Relaxed surfaces of LaCo2P2 (I4/mmm)

Miller indices refer to the conventional cell with roughly a = 3.8 Å, c = 11.0 Å. A slab's termination, or an adsorbate's site, needn't be the most stable one. Unless it was free, the lattice is the bulk crystal's, which may come from another functional.

A (001) slab (8 Co, 4 La and 8 P atoms, net moment 5.3 μB), relaxed in r2SCAN:
20
Lattice="3.8068 0 0 0 7.6136 0 0 0 26.6441" pbc="T T F"
La 0 0 8.244
P 1.903 1.898 9.418
P 1.903 5.715 9.418
Co 1.903 0 10.608
Co 0 1.923 10.558
Co 1.903 3.807 10.555
Co 0 5.691 10.558
P 0 0 11.675
P 0 3.807 11.67
La 1.903 1.897 13.322
La 1.903 5.716 13.322
P 0 0 14.97
P 0 3.807 14.974
Co 1.903 0 16.036
Co 0 1.923 16.086
Co 1.903 3.807 16.089
Co 0 5.691 16.086
P 1.903 1.898 17.226
P 1.903 5.715 17.226
La 0 0 18.4

A (001) slab (4 Co, 2 La and 4 P atoms, net moment 2.9 μB), relaxed in r2SCAN with the first 4 atoms held:
10
Lattice="3.8068 0 0 0 3.8068 0 0 0 24.9968" pbc="T T F"
Co 1.903 0 10.571
Co 0 1.903 10.571
P 0 0 11.675
La 1.903 1.903 13.322
La 0 0 8.175
P 1.903 1.903 9.417
P 0 0 15.026
Co 1.903 0 16.117
Co 0 1.903 16.117
P 1.903 1.903 17.168

A (103) slab (8 Co, 4 La and 8 P atoms, net moment 0.4 μB), relaxed in r2SCAN:
20
Lattice="3.8068 0 0 -1.9034 7.9296 0 0 0 24.8848" pbc="T T F"
Co 1.904 1.779 8.113
P 0 7.542 8.319
P 0 2.733 8.524
La 1.904 5.255 8.593
Co 0 0.488 9.098
Co 0 7.123 10.467
P 0 4.965 10.987
La 1.903 2.474 11.137
P 1.903 7.871 11.241
Co 1.903 5.739 11.778
Co 0 4.344 13.107
P 0 2.211 13.644
La 0 7.609 13.748
P 1.903 5.118 13.898
Co 1.903 2.959 14.418
Co 0 1.665 15.787
La 0 4.827 16.292
P 1.903 7.35 16.361
P 1.903 2.54 16.566
Co 1.903 0.374 16.772

A (105) slab (24 Co, 12 La and 24 P atoms, net moment 11.1 μB), relaxed in r2SCAN:
60
Lattice="7.6136 0 0 -1.9034 10.993 0 0 0 27.0719" pbc="T T F"
La -0.007 0.293 8.079
P 1.919 2.421 8.309
P 5.688 2.413 8.302
Co 5.726 4.542 8.624
Co 1.891 4.553 8.618
P 3.803 5.355 9.119
P -0.004 5.37 9.216
Co 0 3.035 9.271
Co 3.798 3.039 9.263
La 1.91 7.75 9.862
La 5.706 7.716 9.907
P -0.014 10.112 10.071
P 3.825 10.109 10.082
Co 1.911 1.372 10.205
Co 5.695 1.363 10.196
P -0.008 1.902 11.141
Co 1.9 10.711 11.067
Co 5.721 10.714 11.122
P 3.806 1.919 11.164
La 1.902 4.421 11.705
La 5.708 4.413 11.711
P 0.006 6.894 12.114
P 3.799 6.876 12.109
Co 0.002 9.095 12.074
Co 3.804 9.086 12.076
P 5.707 9.632 13.044
P 1.905 9.663 13.009
Co 1.902 7.446 13.053
Co 5.709 7.42 13.055
La 1.898 1.108 13.538
La 5.715 1.104 13.533
P 0.003 3.573 14.028
Co 0.001 5.785 14.017
Co 3.809 5.759 14.019
P 3.805 3.542 14.063
Co 1.906 4.119 14.996
Co 5.708 4.11 14.998
P 1.911 6.329 14.963
P 5.704 6.311 14.958
La 0.002 8.792 15.361
La 3.808 8.784 15.367
P 0.008 0.31 15.931
P 3.807 0.293 15.908
Co -0.011 2.491 15.95
Co 3.81 2.494 16.005
Co 1.919 0.849 16.875
Co 5.702 0.84 16.867
P 1.885 3.096 16.99
P 5.724 3.093 17.001
La 0.004 5.489 17.165
La 3.801 5.455 17.21
Co 1.912 10.166 17.809
Co 5.71 10.17 17.801
P 5.714 7.835 17.856
P 1.907 7.85 17.953
Co -0.016 8.663 18.448
Co 3.819 8.652 18.454
P 0.023 10.791 18.77
P 3.791 10.784 18.763
La 0.007 1.919 18.993

A (102) slab (14 Co, 7 La and 14 P atoms, net moment 8 μB), relaxed in r2SCAN:
35
Lattice="3.8068 0 0 0 13.3812 0 0 0 26.2876" pbc="T T F"
P 0 6.123 7.956
La 1.903 3.713 8.684
Co 1.903 6.666 8.706
Co 1.903 0.19 8.764
P 0 1.197 9.051
P 1.903 11.447 9.265
La 0 9.098 9.769
Co 0 12.411 9.917
Co 0 5.783 10.187
P 1.903 6.682 10.804
P 0 3.778 11.111
Co 1.903 11.34 11.442
La 1.903 1.342 11.65
Co 1.903 4.689 11.75
P 0 12.209 12.104
P 1.903 9.305 12.307
Co 0 10.194 12.979
La 0 6.883 13.144
Co 0 3.573 13.309
P 1.903 4.462 13.981
P 0 1.558 14.184
Co 1.903 9.078 14.538
La 1.903 12.425 14.638
Co 1.903 2.427 14.846
P 0 9.989 15.176
P 1.903 7.084 15.483
Co 0 7.983 16.101
Co 0 1.356 16.37
La 0 4.668 16.519
P 1.903 2.32 17.023
P 0 12.57 17.236
Co 1.903 0.195 17.523
Co 1.903 7.101 17.582
La 1.903 10.053 17.603
P 0 7.643 18.331
